Relaxed point defects in Sc4PdPt3O14 (R-3m)

Each is one defect in a periodic cell, named by the atoms that it adds and removes. Nearby atoms may have rearranged, and its site needn't be the most stable one. Unless it was free, the lattice is the bulk crystal's, which may come from another functional.

One O vacancy (O83Pd6Pt18Sc24), relaxed in PBEsol:
131
Lattice="3.4631 -9.9972 5.6812 -6.9263 -7.9978 -5.6812 10.3894 -17.995 0" pbc="T T T"
O -3.409 -7.792 -3.581
O 1.572 -23.083 -3.396
O 5.384 -23.106 -3.438
O 3.457 -19.792 -3.355
O -1.917 -17.092 -3.419
O 1.893 -17.087 -3.387
O -0.006 -13.773 -3.428
O -5.381 -11.116 -3.422
O -1.563 -11.101 -3.413
Pt 5.233 -25.003 -2.879
Sc -3.466 -10.002 -2.864
Pt 3.473 -27.995 -2.85
Pt 1.746 -24.994 -2.848
Pt 0.002 -21.985 -2.84
Sc 3.469 -21.988 -2.84
Pt 1.722 -18.972 -2.789
Pt 5.201 -19.002 -2.828
Sc 0.002 -15.99 -2.839
Pt 3.435 -15.994 -2.79
Pt -1.739 -12.993 -2.848
Pt -0.002 -10.007 -2.842
O 5.055 -26.9 -2.313
O 3.497 -24.219 -2.279
O 5.411 -20.913 -2.288
O -0.03 -18.181 -2.298
O -1.903 -14.896 -2.269
O 1.875 -14.866 -2.3
O -3.472 -12.198 -2.279
O -1.554 -8.905 -2.303
O 1.543 -20.871 -2.229
O 5.016 -30.876 -0.861
O 3.5 -28.195 -0.869
O 1.554 -24.879 -0.873
O 5.416 -24.909 -0.895
O -0.023 -22.216 -0.871
O 6.955 -22.24 -0.907
O -1.956 -18.904 -0.892
O 4.996 -18.893 -0.87
O 8.828 -18.91 -0.877
O -3.478 -16.214 -0.871
O -1.558 -12.869 -0.876
O 5.392 -12.863 -0.874
O 1.534 -12.84 -0.894
O -0.009 -10.185 -0.863
O -1.943 -6.889 -0.927
O 1.91 -6.898 -0.86
O 1.791 -18.786 -0.757
O 3.31 -16.154 -0.759
O 6.919 -27.987 -0.715
O 3.46 -21.982 -0.717
O 0.045 -16.022 -0.668
O 6.91 -15.995 -0.7
O 3.468 -9.971 -0.719
O -0.012 -4.021 -0.732
Sc -0.159 -18.062 -0.073
Sc 1.707 -14.822 -0.08
Pd 3.476 -29.981 0.006
Sc 6.927 -29.986 0.008
Sc 1.737 -26.966 -0.011
Sc 5.205 -26.987 0
Sc 8.643 -26.976 -0.015
Sc 3.476 -23.982 -0.008
Pd 6.936 -24.003 -0.013
Sc 1.717 -20.974 0.006
Sc 8.65 -21.008 -0.019
Sc 5.177 -20.945 -0.026
Sc 6.864 -18.006 -0.018
Pd 10.357 -18.003 -0.01
Sc -1.728 -14.996 -0.002
Sc 5.173 -14.997 0.01
Sc 8.651 -14.998 0.004
Pd -0.02 -11.962 -0.008
Sc 3.49 -11.955 -0.013
Sc 1.723 -8.986 -0.005
Sc -0.031 -6.017 -0.03
Pd 3.458 -6.002 -0.002
Sc 1.713 -3.055 -0.002
Pd 3.338 -17.926 0.158
O 6.932 -31.986 0.708
O 3.474 -25.981 0.709
O -0.05 -20.041 0.697
O 6.929 -20.005 0.697
O 3.48 -13.932 0.689
O -0.024 -7.998 0.712
O 5.384 -23.099 0.845
O -1.952 -17.096 0.84
O -0.026 -13.757 0.833
O 5.024 -29.108 0.911
O 8.825 -29.081 0.867
O 6.947 -25.778 0.904
O 1.54 -23.096 0.857
O 8.476 -23.114 0.863
O 3.439 -19.769 0.88
O 10.377 -19.79 0.858
O 4.988 -17.097 0.883
O 8.836 -17.1 0.86
O 6.926 -13.772 0.867
O 1.538 -11.084 0.856
O 5.387 -11.084 0.851
O 3.466 -7.781 0.867
O 1.904 -5.126 0.869
O 1.582 -15.153 2.095
O 5.029 -21.078 2.248
O 3.456 -11.785 2.247
O 8.459 -27.096 2.328
O 10.381 -23.806 2.283
O 8.843 -21.102 2.268
O 6.938 -17.793 2.27
O 5.383 -15.095 2.267
O 1.899 -9.094 2.277
Pt 1.811 -17.047 2.679
Pt 5.192 -22.969 2.809
Pt 8.656 -22.996 2.842
Pt 12.112 -23.002 2.844
Sc 6.928 -19.985 2.826
Pt 5.211 -16.991 2.844
Pt 0.028 -14.03 2.796
Sc 3.461 -14.004 2.808
Pt 1.728 -10.999 2.829
Pt 5.179 -10.996 2.815
Pt 3.457 -7.996 2.841
Sc 10.369 -25.993 2.851
O 10.392 -28.193 3.403
O 12.291 -24.894 3.421
O 6.926 -22.185 3.395
O 5.017 -18.892 3.4
O 8.848 -18.892 3.402
O 3.473 -16.21 3.374
O 1.577 -12.921 3.363
O 5.358 -12.896 3.385
O 8.455 -24.889 3.454
